Relaxed structures from a DFT study of gaseous GaMe(OSiH3); name: methyl(siloxo)gallium

They can include metastable forms and fragments. An ion may have rearranged or come apart. Learned potentials proposed many of the starting structures.

The neutral form of GaMe(OSiH3) (1 C, 1 Ga, 6 H, 1 O and 1 Si atoms, doublet), relaxed in ωB97X-D3(BJ):
10
pbc="F F F"
Ga -0.784 -0.176 -0.903
C -0.486 1.546 -1.871
H -1.1 1.624 -2.767
H 0.573 1.6 -2.134
H -0.724 2.36 -1.181
Si 0.504 -1.4 1.778
O 0.242 -0.337 0.57
H 1.925 -1.833 1.783
H -0.35 -2.611 1.634
H 0.2 -0.772 3.09

The anion of GaMe(OSiH3) (1 C, 1 Ga, 6 H, 1 O and 1 Si atoms, charge -1, singlet), relaxed in ωB97X-D3(BJ):
10
pbc="F F F"
Ga -0.309 -0.549 -1.305
C -0.493 1.461 -1.785
H -0.761 1.634 -2.835
H 0.456 1.973 -1.573
H -1.26 1.92 -1.145
Si 0.462 -1.269 1.686
O 0.133 -0.179 0.566
H 1.635 -2.158 1.384
H -0.665 -2.21 2.005
H 0.802 -0.623 3.001
